Relaxed structures from a DFT study of Be on Ge's site in GeSi3 (P-4m2)

They can include metastable forms and reference structures, such as a clean host or a free molecule. Learned potentials proposed many of the starting structures, and made any amorphous part.

A periodic cell (BeGe11Si36, charge -2), relaxed in r2SCAN:
48
Lattice="-3.8855 -7.7711 -5.4926 3.8855 -7.7711 5.4926 -7.7711 3.8855 5.4926" pbc="T T T"
Be -3.884 -7.769 -5.478
Si -1.996 -9.725 -2.781
Si -5.782 -5.82 -2.786
Si -1.997 -5.814 -2.777
Si -1.927 -11.659 -1.422
Si -5.827 -7.769 -1.438
Si -1.943 -7.771 -1.442
Si -5.84 -3.898 -1.41
Si -1.921 -3.883 -1.42
Ge -0.007 -11.701 0.035
Ge -7.766 -7.769 -0.005
Ge -3.883 -7.777 -0.012
Ge -0.013 -7.774 0
Ge -7.822 -3.879 -0.043
Ge -3.877 -3.872 -0.011
Ge 0 -3.844 0.035
Si 0 -13.754 1.285
Si 0.001 -1.79 1.28
Si -3.9 -9.718 1.405
Si 0.016 -9.727 1.399
Si -7.791 -5.811 1.392
Si -3.886 -5.826 1.39
Si 0.019 -5.822 1.399
Si -7.79 -1.957 1.402
Si -3.873 -1.929 1.398
Si -1.94 -9.718 2.741
Si -5.837 -5.83 2.741
Si -1.937 -5.833 2.744
Si -5.829 -1.934 2.738
Si -1.892 -1.949 2.71
Si -5.829 -9.758 2.78
Si 1.941 -9.669 2.781
Si 1.942 -5.878 2.785
Si -5.845 -7.781 4.083
Si -1.93 -7.778 4.092
Si -5.826 -3.882 4.085
Si -1.94 -3.877 4.077
Si -5.84 0.012 4.082
Si -5.999 -11.659 4.192
Si 2.119 -7.776 4.196
Ge -3.889 -7.773 5.494
Ge 0.056 -7.769 5.455
Ge -3.879 -3.887 5.507
Ge 0.011 -3.898 5.493
Si -3.886 -5.837 6.914
Si -0.001 -5.846 6.903
Si -3.888 -1.935 6.91
Si -1.937 -5.783 8.267

A periodic cell (BeGe23Si72, charge -2), relaxed in r2SCAN:
96
Lattice="7.7711 0 -10.9852 3.8855 11.6566 -5.4926 7.7711 3.8855 10.9852" pbc="T T T"
Si 9.761 9.718 -13.765
Si 9.709 7.787 -12.403
Si 9.709 11.66 -12.412
Si 13.597 11.658 -12.409
Ge 7.777 7.773 -10.981
Ge 11.653 7.766 -10.993
Ge 11.652 11.657 -10.998
Ge 7.77 3.838 -10.945
Si 7.769 1.785 -9.685
Si 7.766 5.817 -9.592
Si 11.65 5.823 -9.584
Si 7.755 9.716 -9.575
Si 11.654 9.713 -9.588
Si 15.557 13.601 -9.573
Si 5.874 1.948 -8.271
Si 9.667 1.942 -8.273
Si 5.832 5.837 -8.231
Si 9.705 5.827 -8.235
Si 9.709 9.722 -8.242
Si 13.597 9.716 -8.239
Si 5.828 9.762 -8.209
Si 5.824 3.877 -6.908
Si 9.714 3.87 -6.907
Si 5.808 7.789 -6.898
Si 9.705 7.777 -6.897
Si 13.601 7.772 -6.892
Si 9.693 11.658 -6.883
Si 13.608 11.662 -6.892
Si 5.668 11.656 -6.795
Ge 3.896 0.002 -5.491
Ge 3.892 3.887 -5.487
Ge 7.769 3.89 -5.499
Ge 11.649 3.889 -5.489
Ge 3.886 7.82 -5.454
Ge 7.757 7.781 -5.492
Ge 11.651 7.766 -5.491
Ge 7.715 11.659 -5.526
Ge 11.653 11.656 -5.499
Ge 15.557 11.665 -5.49
Si 3.885 9.871 -4.194
Si 3.867 1.943 -4.081
Si 7.769 1.942 -4.094
Si 3.881 5.842 -4.098
Si 7.766 5.832 -4.09
Si 11.673 5.827 -4.076
Si 7.754 9.731 -4.09
Si 11.655 9.713 -4.089
Si 15.544 9.717 -4.087
Si 11.657 13.6 -4.091
Si 15.558 13.616 -4.089
Si 5.78 9.719 -2.78
Si 13.607 13.603 -2.75
Si 1.941 1.896 -2.713
Si 5.823 1.938 -2.75
Si 9.715 1.949 -2.749
Si 1.946 5.825 -2.737
Si 5.821 5.833 -2.743
Si 9.714 5.825 -2.748
Si 13.601 5.785 -2.711
Si 9.704 9.716 -2.749
Si 13.599 9.708 -2.74
Si 1.919 3.871 -1.407
Si 5.819 3.884 -1.404
Si 9.733 3.887 -1.392
Si 5.826 7.791 -1.416
Si 9.719 7.771 -1.403
Si 13.618 7.758 -1.402
Si 9.712 11.66 -1.402
Si 13.602 11.658 -1.402
Si 13.755 3.887 -1.301
Be -0.002 -0.001 0
Ge 3.869 3.878 -0.003
Ge 7.772 3.887 -0.009
Ge 11.709 3.888 -0.032
Ge 7.767 7.771 -0.004
Ge 11.667 7.765 0.001
Ge 7.759 11.663 -0.003
Ge 11.657 11.663 0.005
Si 3.87 1.929 1.403
Si 7.775 5.827 1.404
Si 11.672 5.814 1.404
Si 7.773 9.716 1.401
Si 11.66 9.712 1.404
Si 11.656 13.597 1.425
Si 5.82 1.947 2.741
Si 5.826 5.828 2.746
Si 9.724 5.83 2.744
Si 9.715 9.725 2.752
Si 9.713 13.648 2.778
Si 5.83 3.886 4.096
Si 9.715 3.888 4.095
Si 9.718 7.775 4.09
Si 9.734 11.676 4.089
Ge 7.774 3.885 5.506
Ge 7.775 7.765 5.5
Si 7.77 5.828 6.918

A periodic cell (BeGe11Si36, charge -2), relaxed in HSE06:
48
Lattice="-3.8855 -7.7711 -5.4926 3.8855 -7.7711 5.4926 -7.7711 3.8855 5.4926" pbc="T T T"
Be -3.884 -7.77 -5.479
Si -1.992 -9.722 -2.781
Si -5.784 -5.825 -2.782
Si -1.99 -5.82 -2.777
Si -1.929 -11.656 -1.418
Si -5.832 -7.771 -1.428
Si -1.942 -7.773 -1.432
Si -5.84 -3.897 -1.412
Si -1.929 -3.887 -1.418
Ge -0.004 -11.695 0.031
Ge -3.887 -7.777 -0.01
Ge -0.008 -7.771 0
Ge -7.816 -3.886 -0.039
Ge -3.883 -3.878 -0.01
Ge -0.003 -3.849 0.03
Si 0.001 -13.747 1.286
Si -0.002 -1.797 1.282
Si -3.896 -9.718 1.402
Si 0.017 -9.724 1.398
Si -7.787 -5.817 1.391
Si -3.885 -5.829 1.39
Si 0.016 -5.821 1.399
Si -7.786 -1.958 1.394
Si -3.875 -1.932 1.393
Si -1.938 -9.714 2.743
Si -5.835 -5.833 2.742
Si -1.939 -5.832 2.746
Si -5.829 -1.935 2.737
Si -1.899 -1.945 2.711
Si -5.828 -9.756 2.775
Si 1.946 -9.672 2.78
Si 1.945 -5.872 2.781
Si -5.841 -7.783 4.086
Si -1.931 -7.775 4.098
Si -5.826 -3.883 4.084
Si -1.94 -3.875 4.078
Si -5.843 0.011 4.083
Si -5.99 -11.656 4.192
Si 2.109 -7.773 4.195
Ge -3.889 -7.77 5.496
Ge 0.051 -7.766 5.462
Ge -3.881 -3.886 5.5
Ge 0.008 -3.894 5.492
Ge -3.887 0 5.488
Si -3.882 -5.832 6.908
Si 0.001 -5.84 6.9
Si -3.885 -1.938 6.904
Si -1.935 -5.784 8.267

A periodic cell (BeGe11Si36, charge -1, net moment 1 μB), relaxed in HSE06:
48
Lattice="-3.8855 -7.7711 -5.4926 3.8855 -7.7711 5.4926 -7.7711 3.8855 5.4926" pbc="T T T"
Si -1.98 -9.712 -2.784
Si -5.802 -5.834 -2.786
Si -1.977 -5.831 -2.783
Si -1.945 -11.663 -1.425
Si -5.842 -7.772 -1.418
Si -1.949 -7.774 -1.42
Si -5.842 -3.894 -1.416
Si -1.946 -3.881 -1.423
Ge -7.816 -3.888 -0.055
Ge -0.008 -11.716 -0.003
Ge -3.896 -7.776 -0.013
Ge -3.893 -3.879 -0.017
Ge -0.009 -3.829 -0.002
Si -0.005 -13.761 1.32
Si -0.006 -1.783 1.316
Si -3.903 -9.722 1.396
Si 0.008 -9.735 1.396
Si -7.787 -5.814 1.387
Si -3.893 -5.829 1.389
Si 0.008 -5.813 1.397
Si -7.783 -1.956 1.385
Si -3.886 -1.928 1.389
Si -1.946 -9.719 2.727
Si -5.841 -5.832 2.733
Si -1.945 -5.829 2.732
Si -5.836 -1.935 2.728
Si -1.917 -1.936 2.707
Si -5.835 -9.757 2.756
Si 1.942 -9.676 2.755
Si 1.939 -5.868 2.759
Si -5.838 -7.788 4.076
Si -1.934 -7.776 4.085
Si -5.827 -3.884 4.078
Si -1.941 -3.877 4.07
Si -5.842 0.015 4.078
Si -5.986 -11.657 4.182
Si 2.088 -7.772 4.185
Ge 0.039 -7.767 5.448
Ge -3.888 -7.772 5.478
Ge -7.778 -3.885 5.476
Ge -3.881 -3.886 5.482
Ge 0 -3.895 5.479
Ge -3.895 0.001 5.485
Si -3.885 -5.832 6.896
Si -0.008 -5.84 6.893
Si -3.892 -1.944 6.896
Si -1.942 -5.787 8.248
Be -3.888 -3.886 10.95

A periodic cell (BeGe11Si36, charge -2), relaxed in DD-RSH-CAM:
48
Lattice="-3.8855 -7.7711 -5.4926 3.8855 -7.7711 5.4926 -7.7711 3.8855 5.4926" pbc="T T T"
Be -3.884 -7.769 -5.478
Si -1.996 -9.725 -2.781
Si -5.782 -5.82 -2.786
Si -1.997 -5.814 -2.777
Si -1.927 -11.659 -1.422
Si -5.827 -7.769 -1.438
Si -1.943 -7.771 -1.442
Si -5.84 -3.898 -1.41
Si -1.921 -3.883 -1.42
Ge -0.007 -11.701 0.035
Ge -7.766 -7.769 -0.005
Ge -3.883 -7.777 -0.012
Ge -0.013 -7.774 0
Ge -7.822 -3.879 -0.043
Ge -3.877 -3.872 -0.011
Ge 0 -3.844 0.035
Si 0 -13.754 1.285
Si 0.001 -1.79 1.28
Si -3.9 -9.718 1.405
Si 0.016 -9.727 1.399
Si -7.791 -5.811 1.392
Si -3.886 -5.826 1.39
Si 0.019 -5.822 1.399
Si -7.79 -1.957 1.402
Si -3.873 -1.929 1.398
Si -1.94 -9.718 2.741
Si -5.837 -5.83 2.741
Si -1.937 -5.833 2.744
Si -5.829 -1.934 2.738
Si -1.892 -1.949 2.71
Si -5.829 -9.758 2.78
Si 1.941 -9.669 2.781
Si 1.942 -5.878 2.785
Si -5.845 -7.781 4.083
Si -1.93 -7.778 4.092
Si -5.826 -3.882 4.085
Si -1.94 -3.877 4.077
Si -5.84 0.012 4.082
Si -5.999 -11.659 4.192
Si 2.119 -7.776 4.196
Ge -3.889 -7.773 5.494
Ge 0.056 -7.769 5.455
Ge -3.879 -3.887 5.507
Ge 0.011 -3.898 5.493
Si -3.886 -5.837 6.914
Si -0.001 -5.846 6.903
Si -3.888 -1.935 6.91
Si -1.937 -5.783 8.267

A periodic cell (BeGe11Si36, charge -1, net moment 1 μB), relaxed in DD-RSH-CAM:
48
Lattice="-3.8855 -7.7711 -5.4926 3.8855 -7.7711 5.4926 -7.7711 3.8855 5.4926" pbc="T T T"
Si -1.984 -9.713 -2.786
Si -5.799 -5.832 -2.788
Si -1.981 -5.829 -2.785
Si -1.943 -11.663 -1.431
Si -5.842 -7.771 -1.426
Si -1.949 -7.773 -1.428
Si -5.842 -3.894 -1.421
Si -1.943 -3.881 -1.428
Ge -7.817 -3.887 -0.056
Ge -0.009 -11.715 -0.001
Ge -3.895 -7.776 -0.015
Ge -3.892 -3.878 -0.018
Ge -0.009 -3.831 0.001
Si -0.006 -13.762 1.318
Si -0.006 -1.781 1.314
Si -3.904 -9.722 1.401
Si 0.009 -9.734 1.401
Si -7.789 -5.814 1.392
Si -3.893 -5.829 1.393
Si 0.009 -5.814 1.402
Si -7.785 -1.957 1.391
Si -3.885 -1.928 1.394
Si -1.946 -9.719 2.727
Si -5.842 -5.832 2.732
Si -1.944 -5.829 2.732
Si -5.836 -1.935 2.727
Si -1.913 -1.937 2.705
Si -5.835 -9.759 2.758
Si 1.941 -9.674 2.758
Si 1.938 -5.871 2.762
Si -5.84 -7.788 4.071
Si -1.934 -7.776 4.081
Si -5.827 -3.883 4.073
Si -1.941 -3.877 4.066
Si -5.842 0.015 4.073
Si -5.99 -11.658 4.182
Si 2.093 -7.773 4.184
Ge 0.041 -7.767 5.447
Ge -3.889 -7.772 5.479
Ge -7.778 -3.886 5.476
Ge -3.881 -3.886 5.484
Ge 0.002 -3.896 5.479
Ge -3.894 0.001 5.485
Si -3.886 -5.833 6.904
Si -0.008 -5.841 6.899
Si -3.893 -1.944 6.903
Si -1.942 -5.785 8.25
Be -3.888 -3.886 10.952
